Relaxed point defects in ScNbZr2C2N2 (R-3m)

Each is one defect in a periodic cell, named by the atoms that it adds and removes. Nearby atoms may have rearranged, and its site needn't be the most stable one. Unless it was free, the lattice is the bulk crystal's, which may come from another functional.

Cu in place of one Sc atom (C18CuN18Nb9Sc8Zr18), relaxed in r2SCAN:
72
Lattice="1.6187 0.9346 10.5095 -11.3312 -0.9346 -10.5095 -17.8061 -10.2804 -21.0189" pbc="T T T"
C -24.289 -10.285 -24.99
N -22.664 -9.347 -22.307
Sc -19.413 -7.511 -21.027
N -21.035 -8.417 -19.743
N -17.811 -8.339 -19.684
Zr -19.409 -9.365 -18.39
Zr -16.196 -9.351 -18.369
Zr -22.66 -9.348 -18.35
Zr -17.807 -6.545 -18.347
C -19.429 -7.486 -17.051
C -16.187 -7.482 -17.044
Nb -21.048 -8.41 -15.784
Nb -17.808 -8.42 -15.762
Nb -14.571 -8.413 -15.756
Nb -16.194 -5.609 -15.747
C -19.423 -9.354 -14.484
C -16.191 -9.348 -14.466
C -17.804 -6.544 -14.482
C -14.577 -6.546 -14.481
Zr -19.434 -7.479 -13.189
Zr -12.954 -7.479 -13.18
Zr -14.567 -4.675 -13.181
Zr -16.199 -7.501 -13.139
N -17.893 -8.372 -11.868
N -14.502 -8.373 -11.851
N -16.188 -5.616 -11.787
N -12.952 -5.608 -11.798
Sc -14.57 -6.542 -10.509
Sc -11.329 -6.541 -10.523
Sc -12.93 -3.699 -10.511
Sc -9.736 -3.711 -10.518
Cu -15.762 -9.101 -10.362
N -12.95 -7.477 -9.227
N -14.571 -4.675 -9.222
N -11.332 -4.663 -9.233
N -8.096 -4.674 -9.224
N -9.653 -1.91 -9.174
Zr -9.707 -5.604 -7.851
Zr -11.339 -2.78 -7.881
Zr -12.951 -5.605 -7.84
Zr -8.096 -2.804 -7.837
C -11.333 -6.543 -6.541
C -12.95 -3.738 -6.537
C -9.723 -3.738 -6.542
C -6.483 -3.743 -6.527
C -8.098 -0.932 -6.534
Nb -11.332 -4.677 -5.274
Nb -8.097 -4.675 -5.257
Nb -9.721 -1.866 -5.253
Nb -6.479 -1.874 -5.237
C -9.724 -5.614 -3.988
C -11.337 -2.798 -3.974
C -8.094 -2.801 -3.972
C -4.86 -2.806 -3.969
Zr -9.718 -3.745 -2.679
Zr -6.483 -3.743 -2.664
Zr -4.857 -0.933 -2.672
Zr -8.12 -0.933 -2.63
N -9.722 -1.964 -1.358
N -8.095 -4.674 -1.288
N -6.483 -1.866 -1.277
N -3.23 -1.865 -1.279
Sc -4.859 -2.805 0.011
Sc -6.475 -0.001 0
Sc -3.193 -0.003 -0.002
N -4.859 -0.936 1.288
N -1.71 -0.987 1.356
Zr -3.245 -1.873 2.674
C -3.237 0 3.973
C -0.001 -0.001 3.959
Nb -1.619 -0.935 5.252
Zr 0.018 0.01 7.887

Cu in place of one Zr atom (C18CuN18Nb9Sc9Zr17), relaxed in r2SCAN:
72
Lattice="1.6187 0.9346 10.5095 -11.3312 -0.9346 -10.5095 -17.8061 -10.2804 -21.0189" pbc="T T T"
C -24.281 -10.292 -24.972
N -22.65 -9.354 -22.303
Sc -19.425 -7.471 -21.005
N -21.05 -8.409 -19.72
N -17.799 -8.409 -19.713
Zr -22.657 -9.345 -18.368
Zr -19.425 -9.343 -18.353
Zr -16.189 -9.347 -18.355
Zr -17.803 -6.539 -18.338
C -19.423 -7.479 -17.039
C -16.187 -7.478 -17.04
Nb -21.059 -8.404 -15.782
Nb -17.808 -8.415 -15.756
Nb -14.556 -8.404 -15.783
Nb -16.178 -5.61 -15.747
C -19.447 -9.333 -14.5
C -16.162 -9.331 -14.5
C -17.806 -6.552 -14.47
C -14.579 -6.536 -14.463
Zr -19.396 -7.512 -13.155
Zr -16.22 -7.513 -13.156
Zr -12.951 -7.478 -13.186
Zr -14.555 -4.628 -13.156
N -14.582 -8.419 -11.794
N -16.188 -5.606 -11.782
N -12.951 -5.593 -11.794
N -17.805 -8.295 -11.712
Sc -12.949 -3.698 -10.56
Sc -14.575 -6.539 -10.51
Sc -11.325 -6.538 -10.512
Sc -9.708 -3.741 -10.495
N -12.952 -7.478 -9.232
N -14.57 -4.68 -9.202
N -11.332 -4.68 -9.21
N -8.093 -4.672 -9.18
N -9.707 -1.864 -9.204
Zr -12.947 -5.603 -7.858
Zr -9.714 -5.608 -7.843
Zr -11.329 -2.805 -7.843
Zr -8.09 -2.802 -7.828
C -11.334 -6.544 -6.524
C -12.953 -3.735 -6.535
C -9.713 -3.735 -6.529
C -6.472 -3.737 -6.528
C -8.095 -0.933 -6.53
Nb -11.333 -4.69 -5.273
Nb -8.104 -4.679 -5.234
Nb -9.716 -1.869 -5.246
Nb -6.472 -1.86 -5.237
C -9.702 -5.601 -3.953
C -11.332 -2.829 -3.99
C -8.102 -2.799 -3.961
C -4.847 -2.798 -3.961
Zr -6.476 -3.739 -2.653
Zr -9.729 -3.696 -2.646
Zr -8.141 -0.945 -2.646
Zr -4.81 -0.945 -2.647
N -8.092 -4.672 -1.274
N -6.475 -1.871 -1.272
N -9.611 -1.927 -1.202
N -3.339 -1.928 -1.201
Sc -3.202 -0.02 -0.051
Sc -4.861 -2.807 0.015
Sc -6.475 -0.007 -0.001
N -4.863 -0.932 1.308
N -1.619 -0.935 1.272
Zr -3.239 -1.87 2.665
C -3.236 -0.004 3.974
C -0.001 0 3.98
Nb -1.619 -0.935 5.258
Cu 0.003 0.002 7.286
Sc 1.585 0.915 10.46

Cu in place of one Nb atom (C18CuN18Nb8Sc9Zr18), relaxed in r2SCAN:
72
Lattice="1.6187 0.9346 10.5095 -11.3312 -0.9346 -10.5095 -17.8061 -10.2804 -21.0189" pbc="T T T"
C -24.283 -10.282 -24.997
N -22.664 -9.345 -22.311
Sc -19.423 -7.486 -20.997
N -21.049 -8.415 -19.733
N -17.808 -8.412 -19.736
Zr -22.677 -9.337 -18.383
Zr -16.182 -9.343 -18.375
Zr -19.439 -9.373 -18.312
Zr -17.801 -6.539 -18.348
C -19.424 -7.477 -17.043
C -16.19 -7.479 -17.049
Nb -21.048 -8.44 -15.77
Nb -17.821 -8.417 -15.765
Nb -14.563 -8.408 -15.778
Nb -16.171 -5.568 -15.769
C -19.42 -9.282 -14.456
C -16.185 -9.345 -14.484
C -17.812 -6.544 -14.48
C -14.571 -6.543 -14.487
Zr -19.43 -7.474 -13.155
Zr -16.188 -7.471 -13.187
Zr -12.951 -7.477 -13.188
Zr -14.58 -4.647 -13.222
N -17.806 -8.412 -11.791
N -14.571 -8.412 -11.804
N -16.194 -5.608 -11.795
N -12.95 -5.609 -11.802
Sc -14.575 -6.537 -10.532
Sc -11.334 -6.544 -10.513
Sc -12.96 -3.736 -10.504
Sc -9.72 -3.732 -10.487
N -12.961 -7.483 -9.248
N -14.571 -4.68 -9.23
N -11.337 -4.676 -9.223
N -8.096 -4.674 -9.218
N -9.714 -1.87 -9.226
Zr -12.949 -5.625 -7.874
Zr -9.715 -5.609 -7.829
Zr -11.362 -2.802 -7.803
Zr -8.089 -2.801 -7.838
C -12.959 -3.814 -6.564
C -11.337 -6.545 -6.54
C -9.712 -3.737 -6.533
C -6.479 -3.741 -6.535
C -8.097 -0.935 -6.539
Nb -11.358 -4.663 -5.26
Nb -9.725 -1.88 -5.255
Nb -6.433 -1.874 -5.259
Nb -8.092 -4.672 -5.245
C -9.712 -5.607 -3.976
C -8.098 -2.808 -3.971
C -11.273 -2.832 -3.946
C -4.928 -2.845 -3.95
Zr -4.84 -0.957 -2.712
Zr -8.089 -0.938 -2.678
Zr -9.713 -3.744 -2.646
Zr -6.495 -3.75 -2.636
N -8.102 -4.677 -1.27
N -9.713 -1.869 -1.281
N -6.479 -1.875 -1.285
N -3.236 -1.868 -1.29
Sc -4.851 -2.801 -0.003
Sc -6.474 -0.008 -0.022
Sc -3.24 -0.01 0.006
Sc -0.007 -0.004 0.009
N -4.864 -0.934 1.279
N -1.621 -0.936 1.291
Zr -3.217 -1.857 2.707
C -3.307 0.029 3.945
C 0.059 0.034 3.936
Cu -1.181 -0.682 5.411
Zr -0.006 -0.003 7.843

Cu in place of one C atom (C17CuN18Nb9Sc9Zr18), relaxed in r2SCAN:
72
Lattice="1.6187 0.9346 10.5095 -11.3312 -0.9346 -10.5095 -17.8061 -10.2804 -21.0189" pbc="T T T"
C -24.283 -10.283 -24.988
N -22.66 -9.349 -22.309
N -21.052 -8.407 -19.754
N -17.805 -8.39 -19.764
Zr -19.519 -9.29 -18.453
Zr -16.093 -9.292 -18.454
Zr -22.661 -9.359 -18.343
Zr -17.805 -6.557 -18.349
C -19.429 -7.469 -17.049
C -16.183 -7.471 -17.049
Nb -21.001 -8.434 -15.77
Nb -14.612 -8.436 -15.766
Nb -16.152 -5.626 -15.773
Nb -17.807 -8.247 -15.675
C -19.441 -9.336 -14.472
C -16.171 -9.336 -14.471
C -17.806 -6.534 -14.462
C -14.572 -6.542 -14.479
Zr -12.95 -7.477 -13.211
Zr -19.438 -7.483 -13.146
Zr -16.176 -7.488 -13.145
Zr -14.558 -4.68 -13.149
N -17.808 -8.402 -11.794
N -14.569 -8.412 -11.797
N -16.186 -5.603 -11.792
N -12.951 -5.604 -11.8
Sc -17.796 -6.531 -10.52
Sc -14.575 -6.533 -10.524
Sc -11.335 -6.544 -10.508
Sc -12.963 -3.728 -10.523
N -9.693 -1.879 -9.255
N -12.941 -7.471 -9.246
N -14.571 -4.671 -9.229
N -11.332 -4.683 -9.245
N -8.092 -4.672 -9.232
Zr -11.33 -2.913 -7.943
Zr -12.961 -5.6 -7.834
Zr -9.701 -5.601 -7.834
Zr -8.106 -2.795 -7.84
C -11.33 -6.541 -6.529
C -12.954 -3.745 -6.539
C -9.708 -3.746 -6.539
C -6.475 -3.738 -6.541
C -8.087 -0.934 -6.54
Nb -8.129 -4.693 -5.263
Nb -11.329 -4.625 -5.261
Nb -6.474 -1.829 -5.264
Nb -9.571 -1.952 -5.165
C -9.71 -5.606 -3.966
C -11.331 -2.822 -3.963
C -8.087 -2.808 -3.952
C -4.864 -2.808 -3.954
Zr -6.474 -3.738 -2.658
Zr -9.725 -3.747 -2.636
Zr -8.098 -0.919 -2.636
Zr -4.857 -0.921 -2.639
N -8.092 -4.672 -1.286
N -9.706 -1.875 -1.285
N -6.47 -1.87 -1.282
N -3.249 -1.876 -1.283
Sc -8.079 -2.801 -0.011
Sc -4.856 -2.804 0.017
Sc -6.47 -0.01 -0.015
Sc -3.235 -0.017 -0.014
Sc -0.007 -0.004 0.025
N -1.638 -0.946 1.248
N -4.856 -0.937 1.281
Zr -3.224 -1.861 2.667
C -3.245 0 3.97
Cu -0.001 0 4.03
Nb -1.763 -1.018 5.34
Zr 0.002 0.001 7.801

Cu in place of one N atom (C18CuN17Nb9Sc9Zr18), relaxed in r2SCAN:
72
Lattice="1.6187 0.9346 10.5095 -11.3312 -0.9346 -10.5095 -17.8061 -10.2804 -21.0189" pbc="T T T"
C -24.28 -10.28 -24.996
N -22.684 -9.331 -22.324
Sc -21.181 -10.201 -21.104
Sc -19.424 -7.488 -21.015
N -21.064 -8.388 -19.738
N -17.788 -8.389 -19.737
Zr -22.657 -9.348 -18.353
Zr -17.8 -6.546 -18.363
Zr -16.194 -9.35 -18.35
Zr -19.424 -9.241 -18.267
C -19.424 -7.457 -17.023
C -16.184 -7.479 -17.042
Nb -21.065 -8.419 -15.755
Nb -14.564 -8.408 -15.771
Nb -17.789 -8.428 -15.748
Nb -16.174 -5.616 -15.749
C -19.421 -9.346 -14.474
C -16.189 -9.347 -14.478
C -17.808 -6.534 -14.481
C -14.568 -6.542 -14.486
Zr -19.417 -7.473 -13.188
Zr -16.19 -7.469 -13.187
Zr -12.953 -7.479 -13.174
Zr -14.58 -4.668 -13.185
N -17.806 -8.389 -11.818
N -14.546 -8.398 -11.812
N -16.193 -5.605 -11.801
N -12.948 -5.633 -11.814
Sc -16.052 -9.268 -10.597
Sc -12.95 -3.897 -10.595
Sc -14.576 -6.537 -10.492
Sc -11.323 -6.537 -10.495
Sc -9.722 -3.732 -10.506
N -12.951 -7.477 -9.221
N -14.578 -4.701 -9.229
N -11.321 -4.702 -9.229
N -8.094 -4.673 -9.223
N -9.684 -1.865 -9.228
Zr -9.719 -5.611 -7.854
Zr -8.094 -2.797 -7.853
Zr -12.949 -5.602 -7.844
Zr -11.24 -2.855 -7.757
C -11.336 -6.545 -6.531
C -12.951 -3.747 -6.521
C -9.695 -3.747 -6.514
C -6.492 -3.748 -6.516
C -8.094 -0.93 -6.533
Nb -8.091 -4.671 -5.258
Nb -11.349 -4.688 -5.246
Nb -6.475 -1.853 -5.239
Nb -9.718 -1.846 -5.238
C -9.711 -5.606 -3.973
C -11.33 -2.801 -3.965
C -8.088 -2.809 -3.972
C -4.864 -2.808 -3.973
Zr -9.705 -3.733 -2.679
Zr -6.472 -3.737 -2.655
Zr -8.089 -0.941 -2.677
Zr -4.857 -0.946 -2.676
N -8.089 -4.67 -1.294
N -9.694 -1.88 -1.308
N -6.476 -1.875 -1.291
N -3.254 -1.878 -1.308
Sc -4.846 -2.798 0.005
Sc -6.475 -0.009 0.017
Cu -1.619 -0.935 1.228
N -4.885 -0.929 1.281
Zr -3.328 -1.921 2.75
C -3.245 0.004 3.988
C 0.006 0.004 3.988
Nb -1.612 -0.93 5.262
Zr -0.003 -0.002 7.872
